Relaxed surfaces of Bi10Ge4O23 (P1)

Miller indices refer to the conventional cell with roughly a = 5.5 Å, b = 11.1 Å, c = 18.9 Å, alpha = 98.4°, beta = 91.1°, gamma = 90.0°. A slab's termination, or an adsorbate's site, needn't be the most stable one. Unless it was free, the lattice is the bulk crystal's, which may come from another functional.

A (01-2) slab (40 Bi, 16 Ge and 92 O atoms), relaxed in r2SCAN with the first 74 atoms held:
148
Lattice="5.478 0 0 0.373 26.9232 0 0 0 30.8375" pbc="T T F"
O 4.926 12.412 11.928
O 4.944 0.953 12.116
O 1.203 15.47 12.397
Bi 2.72 17.236 12.411
O 1.207 4.056 12.501
Bi 2.789 13.413 12.526
O 3.95 15.314 12.476
O 3.778 19.602 12.506
O 3.945 3.924 12.647
Bi 2.738 5.714 12.624
Bi 2.747 1.949 12.725
Ge 2.453 9.393 12.729
O 1.039 19.297 12.804
Bi 2.159 21.093 12.782
Ge 2.833 24.943 12.865
O 4.145 8.989 13.141
O 2.169 11.02 13.251
O 4.512 24.515 13.267
O 2.575 26.58 13.362
O 4.911 6.307 13.652
O 1.407 8.345 13.749
O 5.472 21.824 13.697
O 1.758 23.951 13.897
Ge 5.193 7.936 14.158
Bi 5.484 3.997 14.298
Bi 5.532 11.58 14.279
O 1.301 13.375 14.323
O 4.038 13.377 14.324
Bi 5.329 15.291 14.256
Bi 4.899 19.527 14.301
Ge 5.551 23.461 14.265
Bi 0.009 0.232 14.381
O 1.218 2.026 14.385
O 3.955 1.885 14.518
O 4.069 17.389 14.474
O 2.167 5.023 14.917
O 2.733 20.42 15.061
O 4.931 8.423 15.798
O 5.235 23.84 15.92
O 1.199 11.458 16.19
Bi 2.588 13.226 16.235
O 1.208 0.079 16.353
Bi 2.813 9.437 16.388
O 3.929 11.362 16.357
O 1.562 15.677 16.376
Bi 2.745 1.729 16.48
Bi 3.104 24.891 16.547
O 4.321 26.855 16.477
Ge 2.458 5.435 16.572
O 4.302 15.346 16.695
Bi 3.183 17.14 16.657
Ge 2.811 20.925 16.717
O 4.15 4.989 16.944
O 2.207 7.047 17.151
O 4.497 20.538 17.191
O 2.496 22.565 17.161
O 4.919 2.318 17.507
O 1.41 4.361 17.565
O 5.298 17.836 17.663
O 1.772 19.888 17.732
Ge 5.196 3.958 17.982
Bi 5.477 0 18.14
O 1.256 9.474 18.113
Bi 5.454 11.325 18.108
Bi 5.55 7.612 18.167
O 3.998 9.339 18.246
Bi 0.444 15.573 18.168
Ge 5.57 19.477 18.152
Bi 0.364 23.158 18.227
O 1.559 24.954 18.202
O 1.328 13.386 18.338
O 4.301 24.813 18.342
O 2.184 0.986 18.77
O 2.561 16.552 18.897
O 2.59 11.917 7.631
O 2.4 0.388 7.76
O 0.809 19.076 8.412
Bi 2.481 17.859 8.644
O 1.161 7.842 8.691
Bi 2.35 21.574 8.653
Bi 2.549 6.209 8.785
O 3.817 7.963 8.753
Ge 2.427 13.116 8.829
O 1.2 23.688 8.829
Ge 2.353 1.507 9.036
Bi 2.605 9.853 8.959
O 1.822 14.724 9.035
Bi 2.817 25.214 9.105
O 3.91 22.901 9.236
O 3.409 19.704 9.268
O 1.757 3.107 9.355
O 4.1 13.235 9.57
O 4.056 1.59 9.701
O 4.625 10.355 9.798
O 1.413 12.11 10.039
O 4.887 25.684 10.139
O 1.366 0.39 10.18
Bi 5.303 7.855 10.324
Ge 5.133 11.965 10.271
O 1.385 17.331 10.402
Bi 5.296 19.249 10.374
Ge 5.082 0.372 10.494
O 1.155 5.851 10.451
O 3.899 5.871 10.535
Bi 5.568 15.511 10.517
O 1.379 21.471 10.545
Bi 5.554 23.424 10.545
Bi 5.501 4.039 10.616
O 4.129 17.345 10.566
O 2.178 8.993 11.069
O 2.398 24.538 11.231
O 4.93 4.352 19.643
O 5.35 19.887 19.82
O 3.752 11.934 20.024
O 3.863 7.336 20.171
O 1.114 7.382 20.165
Bi 2.833 9.267 20.15
O 1.518 23.087 20.293
Bi 3.147 24.827 20.261
Ge 2.366 1.368 20.446
Bi 2.535 5.408 20.368
Bi 2.089 13.429 20.385
O 4.27 22.992 20.449
Ge 2.981 17.054 20.517
Bi 3.05 20.983 20.503
O 4.736 16.789 20.636
O 4.11 1.115 20.653
O 1.12 11.6 20.82
O 1.903 2.968 20.95
O 2.521 18.683 20.974
O 1.313 0.098 21.131
O 4.527 9.637 21.501
O 5.531 14.171 21.493
O 2 15.95 21.468
O 4.919 25.482 21.694
Bi 5.322 3.531 21.76
Bi 4.797 11.693 21.844
Ge 5.123 0.201 21.9
Bi 5.229 7.117 21.887
Ge 0.228 15.865 21.94
Bi 0.369 19.174 21.899
O 1.062 5.329 21.97
O 3.878 5.404 22.004
Bi 5.722 22.763 22.045
O 4.432 20.95 22.129
O 1.58 20.993 22.085
O 5.245 1.343 23.137
O 5.475 16.865 23.268

A (01-1) slab (40 Bi, 16 Ge and 92 O atoms), relaxed in r2SCAN with the first 89 atoms held:
148
Lattice="5.478 0 0 0.3705 20.4739 0 0 0 34.596" pbc="T T F"
O 2.204 1.681 11.512
O 1.253 4.291 11.493
Bi 0.377 14.798 11.503
Ge 2.826 20.443 11.581
O 3.995 4.216 11.667
O 4.518 20.169 12.094
Bi 0.069 2.586 12.242
Bi 2.154 8.58 12.298
O 1.753 11.646 12.258
O 3.773 7.094 12.601
Ge 5.546 11.331 12.783
O 5.467 9.601 12.872
Bi 3.113 16.974 12.887
O 1.778 19.82 12.904
O 1.034 6.922 12.993
Bi 2.715 4.865 13.402
O 1.576 15.397 13.389
Ge 5.564 19.603 13.442
O 4.316 15.307 13.56
O 5.287 17.906 13.618
O 1.198 3.224 14.052
O 3.944 3.108 14.184
O 5.23 12.303 14.175
Bi 4.894 7.699 14.294
Bi 3.099 13.513 14.362
O 2.728 8.811 14.662
O 4.921 0.212 14.766
Bi 2.784 1.365 14.944
Bi 0.367 15.995 15.075
O 4.064 5.781 15.257
O 2.552 17.145 15.289
Bi 5.324 3.755 15.843
O 2.491 11.588 15.804
O 1.554 14.193 15.872
Ge 2.806 9.901 16.009
O 4.296 14.115 16.055
O 2.534 19.893 16.514
O 1.296 2.005 16.624
O 4.033 2.007 16.624
O 4.492 9.72 16.593
Bi 0.359 12.537 16.569
Ge 2.818 18.189 16.642
O 4.511 17.97 17.176
Bi 0.049 0.324 17.257
O 1.767 9.321 17.339
Bi 3.177 6.37 17.374
O 1.557 4.909 17.663
Ge 5.565 9.098 17.882
Bi 3.104 14.74 17.926
O 5.293 7.393 18.045
O 1.772 17.601 17.98
O 4.297 4.722 18.083
O 1.572 13.157 18.434
Bi 2.583 2.585 18.452
Ge 5.558 17.376 18.513
O 4.31 13.09 18.619
O 5.276 15.675 18.656
O 1.194 0.929 19.074
O 5.309 10.137 19.242
O 3.924 0.903 19.265
Bi 0.439 5.485 19.362
Bi 3.113 11.288 19.434
O 2.556 6.667 19.671
O 5.296 18.443 19.851
Bi 3.178 19.604 20.016
Bi 0.371 13.777 20.122
O 1.323 3.522 20.341
O 2.533 14.961 20.311
Bi 5.449 1.526 20.902
O 2.567 9.403 20.884
O 1.584 11.983 20.942
Ge 2.825 7.699 21.038
O 4.32 11.903 21.118
O 4.504 7.453 21.572
Bi 0.375 10.319 21.612
O 2.572 17.675 21.621
O 1.621 20.286 21.602
Ge 2.824 15.964 21.689
O 4.363 20.211 21.776
O 4.515 15.69 22.203
Bi 2.152 4.1 22.407
O 1.751 7.167 22.367
Bi 0.437 18.58 22.351
O 3.771 2.614 22.71
Ge 5.543 6.851 22.892
O 5.464 5.121 22.98
Bi 3.11 12.494 22.996
O 1.776 15.341 23.013
O 1.032 2.443 23.101
O 1.915 12.583 7.051
Bi 3.013 10.68 7.217
O 1.277 9.588 7.663
Bi 3.022 19.316 8.049
O 1.729 1.172 8.171
Bi 2.363 7.036 8.407
O 4.968 11.78 8.476
Ge 0.926 12.812 8.453
O 1.631 17.608 8.454
O 4.249 17.617 8.545
O 3.867 9.103 8.582
O 5.112 20.23 8.637
Ge 0.179 1.197 8.83
O 1.148 5.328 9.01
O 0.666 14.371 9.138
Bi 2.933 15.911 9.216
O 3.723 5.701 9.317
Bi 5.628 9.863 9.427
O 2.111 11.76 9.52
O 5.092 2.497 9.75
Bi 2.635 3.791 9.831
Bi 5.726 18.125 10.018
O 1.536 7.846 10.168
O 2.557 19.462 10.175
Bi 5.398 5.98 10.769
O 4.387 16.394 10.93
O 1.611 16.461 10.863
Ge 2.828 12.349 11.03
O 2.82 14.048 11.151
O 4.444 11.721 11.406
O 1.548 10.911 23.524
Ge 5.568 15.055 23.515
Bi 2.834 0.469 23.551
O 4.298 10.83 23.637
O 5.252 13.377 23.659
O 5.16 7.761 24.317
O 4.245 19.045 24.334
O 1.476 19.143 24.269
Bi 4.972 3.107 24.437
Bi 2.957 9.169 24.452
O 2.638 4.254 24.821
O 4.484 1.1 24.896
O 5.292 16.028 24.933
Bi 2.943 17.391 25.086
Bi 0.242 11.381 25.286
O 2.646 12.563 25.398
Ge 3.122 5.635 25.694
O 2.173 7.044 25.667
O 1.452 9.659 25.932
Bi 5.606 19.529 25.949
O 4.287 9.608 26.062
Ge 3.261 13.831 26.341
O 4.603 5.702 26.479
Bi 0.187 7.98 26.453
O 2.361 15.267 26.526
O 1.504 17.85 26.622
O 4.31 17.816 26.691
O 4.815 13.797 26.98
Bi 5.739 16.16 27.071

A (011) slab (40 Bi, 16 Ge and 92 O atoms), relaxed in r2SCAN with the first 100 atoms held:
148
Lattice="5.478 0 0 0.3655 23.2666 0 0 0 34.7368" pbc="T T F"
O 1.248 20.929 11.599
O 2.197 8.353 11.805
O 1.203 11.373 11.782
O 3.99 21.043 11.75
O 3.943 11.477 11.945
Bi 2.71 22.872 12.046
O 4.923 4.891 12.147
Bi 5.472 13.134 12.098
O 1.399 16.454 12.14
O 3.694 1.671 12.167
O 4.923 18.495 12.334
Ge 5.185 16.805 12.599
Bi 2.807 3.802 12.703
Ge 2.455 7.643 13.362
Bi 5.542 20.736 13.452
O 2.185 5.944 13.583
O 4.134 7.986 13.84
O 1.193 22.625 13.794
Bi 2.726 11.286 13.901
O 2.199 19.654 13.877
O 3.939 22.682 13.959
O 1.187 3.33 14.116
O 1.181 12.935 14.058
O 4.903 16.087 14.148
Bi 4.953 1.177 14.218
O 3.923 13.055 14.216
O 3.926 3.602 14.486
Bi 5.546 5.091 14.456
O 1.38 8.534 14.482
Bi 2.731 14.99 14.599
O 4.857 10.526 14.86
Ge 5.173 8.835 15.016
Ge 2.451 18.866 15.398
O 2.16 17.172 15.587
Bi 5.464 12.721 15.841
Bi 2.779 22.48 15.85
O 4.142 19.177 15.89
O 0.926 0.99 16.125
O 3.662 0.991 16.124
O 1.199 14.649 16.226
O 2.118 11.586 16.288
O 3.937 14.776 16.376
Bi 2.213 2.865 16.526
Bi 5.476 16.422 16.522
O 0.953 4.971 16.647
O 5.094 8.055 16.563
O 1.403 19.708 16.595
O 4.916 21.754 16.763
Ge 5.189 20.068 17.049
Bi 1.781 7.051 17.167
Bi 5.157 0.708 17.899
Ge 2.433 10.93 17.855
O 2.355 9.22 18.135
O 0.824 2.586 18.273
O 4.119 11.348 18.301
Bi 2.74 14.592 18.345
O 2.159 22.881 18.318
O 3.553 2.739 18.39
O 1.211 16.247 18.488
O 3.4 6.58 18.608
O 3.947 16.36 18.645
O 4.912 19.381 18.612
Bi 5.079 4.47 18.659
Bi 4.521 8.35 18.92
O 0.661 6.835 18.95
O 1.394 11.798 19.017
Bi 2.737 18.285 19.059
O 4.936 13.856 19.25
Ge 5.192 12.16 19.48
Ge 2.443 22.149 19.861
O 2.176 20.456 20.099
Bi 2.437 2.514 20.303
Bi 5.48 16.006 20.265
O 4.135 22.504 20.317
O 0.88 4.23 20.495
O 3.622 4.343 20.646
O 2.194 14.92 20.7
O 1.2 17.94 20.678
O 3.94 18.044 20.841
Bi 2.342 6.172 20.941
O 4.92 11.457 21.042
Bi 5.469 19.701 20.993
O 1.397 23.021 21.035
O 3.691 8.238 21.063
O 4.555 1.796 21.229
Ge 4.817 0.106 21.495
Bi 2.804 10.369 21.599
Bi 5.174 4.037 22.347
Ge 2.452 14.21 22.257
O 2.183 12.511 22.478
O 0.825 5.925 22.689
O 4.131 14.552 22.735
O 1.831 2.954 22.773
Bi 2.724 17.853 22.796
O 3.571 5.982 22.854
O 1.184 9.897 23.011
O 1.179 19.502 22.953
O 4.901 22.654 23.043
Bi 4.951 7.744 23.113
O 3.92 19.622 23.112
O 1.169 18.2 7.128
O 2.299 5.693 7.733
Bi 2.603 19.7 7.732
O 1.757 21.634 8.281
Bi 1.697 0.562 8.389
Bi 0.313 17.483 8.84
Ge 2.534 4.601 8.97
O 2.396 2.828 9.17
O 3.451 0.23 9.427
O 2.157 16.486 9.436
O 3.947 19.343 9.425
O 4.284 4.623 9.523
O 1.251 19.288 9.496
Bi 2.699 7.929 9.653
O 1.287 9.703 9.707
O 3.922 9.711 9.791
Bi 5.499 21.172 9.8
Bi 4.428 2.001 10.147
Bi 2.62 11.441 10.14
O 0.601 0.377 10.156
O 1.567 5.332 10.38
O 4.857 7.271 10.412
Ge 5.297 5.581 10.606
Ge 2.415 15.624 10.929
O 2.057 13.936 11.019
Bi 5.417 9.406 11.36
O 4.123 15.924 11.407
Bi 2.846 19.178 11.476
O 1.326 15.3 23.126
O 3.975 10.139 23.253
Bi 5.539 11.592 23.307
Bi 2.613 21.541 23.595
O 4.714 17.067 23.785
Ge 5.175 15.366 23.978
Ge 2.089 2.18 24.294
O 1.577 0.509 24.472
O 3.864 2.213 24.496
Bi 5.299 19.528 24.798
Bi 2.81 5.879 24.938
O 4.101 7.451 25.036
O 1.125 21.245 25.127
O 3.939 21.211 25.21
O 1.081 3.248 25.287
Bi 5.372 23.101 25.296
O 5.216 14.468 25.39
O 4.245 4.608 25.848
Ge 4.862 2.984 25.869
O 4.907 1.671 26.937
